Relaxed crystal structures

Sc4SbTe3 (Pm-3m), relaxed in r2SCAN:
{"group": "Pm-3m", "cell": {"a": 5.881}, "sites": [["Sb", "1a", 0, 0, 0], ["Te", "3c", 0, 0.5, 0.5], ["Sc", "1b", 0.5, 0.5, 0.5], ["Sc", "3d", 0.5, 0, 0]]}

LaScTe2 (R-3m), relaxed in r2SCAN:
{"group": "R-3m", "cell": {"a": 4.33, "c": 21.881}, "sites": [["Sc", "3a", 0, 0, 0], ["La", "3b", 0, 0, 0.5], ["Te", "6c", 0, 0, 0.2604]]}

CaY3Sc4Te8 (R-3m), relaxed in r2SCAN:
{"group": "R-3m", "cell": {"a": 8.552, "c": 20.933}, "sites": [["Sc", "3a", 0, 0, 0], ["Sc", "9e", 0.5, 0, 0], ["Ca", "3b", 0, 0, 0.5], ["Y", "9d", 0.5, 0, 0.5], ["Te", "6c", 0, 0, 0.2549], ["Te", "18h", 0.5005, 0.4995, 0.2549]]}

NdScTe2 (R-3m), relaxed in r2SCAN:
{"group": "R-3m", "cell": {"a": 4.291, "c": 21.585}, "sites": [["Sc", "3a", 0, 0, 0], ["Nd", "3b", 0, 0, 0.5], ["Te", "6c", 0, 0, 0.2587]]}

Y6Sc7Te14 (R-3), relaxed in r2SCAN:
{"group": "R-3", "cell": {"a": 11.231, "c": 20.859}, "sites": [["Sc", "3a", 0, 0, 0], ["Sc", "18f", 0.1413, 0.4299, -0.0007], ["Y", "18f", 0.1435, 0.4267, 0.4994], ["Te", "6c", 0, 0, 0.2542], ["Te", "18f", 0.147, 0.435, 0.2531], ["Te", "18f", 0.8566, 0.5723, 0.2549]]}

CaTb3Sc4Te8 (R-3m), relaxed in r2SCAN:
{"group": "R-3m", "cell": {"a": 8.553, "c": 20.927}, "sites": [["Sc", "3a", 0, 0, 0], ["Sc", "9e", 0.5, 0, 0], ["Ca", "3b", 0, 0, 0.5], ["Tb", "9d", 0.5, 0, 0.5], ["Te", "6c", 0, 0, 0.2551], ["Te", "18h", 0.5003, 0.4997, 0.2551]]}

Y6Sc7Te8Se6 (R-3), relaxed in r2SCAN:
{"group": "R-3", "cell": {"a": 10.953, "c": 20.354}, "sites": [["Sc", "3a", 0, 0, 0], ["Sc", "18f", 0.1481, 0.4442, 0.008], ["Y", "18f", 0.1368, 0.3971, 0.4992], ["Te", "6c", 0, 0, 0.2488], ["Se", "18f", 0.1407, 0.4312, 0.2573], ["Te", "18f", 0.8513, 0.5774, 0.2542]]}

CaNd3Sc4Te8 (R-3m), relaxed in r2SCAN:
{"group": "R-3m", "cell": {"a": 8.618, "c": 21.386}, "sites": [["Sc", "3a", 0, 0, 0], ["Sc", "9e", 0.5, 0, 0], ["Ca", "3b", 0, 0, 0.5], ["Nd", "9d", 0.5, 0, 0.5], ["Te", "6c", 0, 0, 0.2588], ["Te", "18h", 0.4982, 0.5018, 0.2576]]}

CaNd2YSc4Te8 (C2/m), no spin, relaxed in r2SCAN:
{"group": "C2/m", "cell": {"a": 14.931, "b": 8.585, "c": 8.642, "beta": 125.11}, "sites": [["Ca", "2a", 0, 0, 0], ["Nd", "4e", 0.25, 0.25, 0], ["Y", "2b", 0, 0.5, 0], ["Sc", "2c", 0, 0, 0.5], ["Sc", "2d", 0, 0.5, 0.5], ["Sc", "4f", 0.25, 0.25, 0.5], ["Te", "4i", 0.2454, 0, 0.728], ["Te", "4i", 0.2557, 0, 0.2726], ["Te", "8j", 0.0084, 0.2511, 0.2687]]}

CaNd3Sc4Te8 (P-3m1), relaxed in r2SCAN:
{"group": "P-3m1", "cell": {"a": 8.574, "c": 7.31}, "sites": [["Ca", "1a", 0, 0, 0], ["Nd", "3e", 0.5, 0, 0], ["Sc", "1b", 0, 0, 0.5], ["Sc", "3f", 0.5, 0, 0.5], ["Te", "6i", 0.165, 0.835, 0.2728], ["Te", "2d", "1/3", "2/3", 0.7242]]}

CaNd3Sc4Te8 (R3m), relaxed in r2SCAN:
{"group": "R3m", "cell": {"a": 8.362, "c": 22.885}, "sites": [["Ca", "3a", 0, 0, 0], ["Nd", "9b", 0.5, 0.5, -0.0041], ["Sc", "3a", 0, 0, 0.172], ["Sc", "9b", 0.4986, 0.5014, 0.1694], ["Te", "3a", 0, 0, 0.4209], ["Te", "9b", 0.5008, 0.4992, 0.422], ["Te", "3a", 0, 0, 0.5766], ["Te", "9b", 0.496, 0.504, 0.578]]}

CaNd3Sc4Te8 (P63mc), relaxed in r2SCAN:
{"group": "P6_3mc", "cell": {"a": 8.534, "c": 14.554}, "sites": [["Te", "2a", 0, 0, 0], ["Te", "6c", 0.4956, 0.5044, 0.0024], ["Sc", "6c", 0.162, 0.838, 0.1093], ["Sc", "2b", "1/3", "2/3", 0.6038], ["Te", "2b", "1/3", "2/3", 0.227], ["Te", "6c", 0.8318, 0.1682, 0.2288], ["Nd", "6c", 0.1686, 0.8314, 0.3706], ["Ca", "2b", "1/3", "2/3", 0.8659]]}

CaNd3Sc4Te8 (P2/m), no spin, relaxed in r2SCAN:
{"group": "P2/m", "cell": {"a": 8.717, "b": 4.304, "c": 12.229, "beta": 89.08}, "sites": [["Ca", "1a", 0, 0, 0], ["Sc", "1d", 0.5, 0, 0], ["Nd", "2n", 0.7383, 0.5, 0.2558], ["Sc", "2n", 0.2552, 0.5, 0.251], ["Nd", "1g", 0.5, 0, 0.5], ["Sc", "1c", 0, 0, 0.5], ["Te", "2n", 0.261, 0.5, 0.0062], ["Te", "2m", 0.0127, 0, 0.2552], ["Te", "2n", 0.7687, 0.5, 0.5108], ["Te", "2m", 0.5211, 0, 0.7595]]}

CaNd6Sc7Te14 (R-3), relaxed in r2SCAN:
{"group": "R-3", "cell": {"a": 11.39, "c": 21.467}, "sites": [["Sc", "3a", 0, 0, 0], ["Sc", "18f", 0.1462, 0.4325, -0.0042], ["Ca", "3b", 0, 0, 0.5], ["Nd", "18f", 0.1482, 0.4391, 0.4989], ["Te", "6c", 0, 0, 0.2594], ["Te", "18f", 0.1441, 0.431, 0.2564], ["Te", "18f", 0.8612, 0.5717, 0.2596]]}
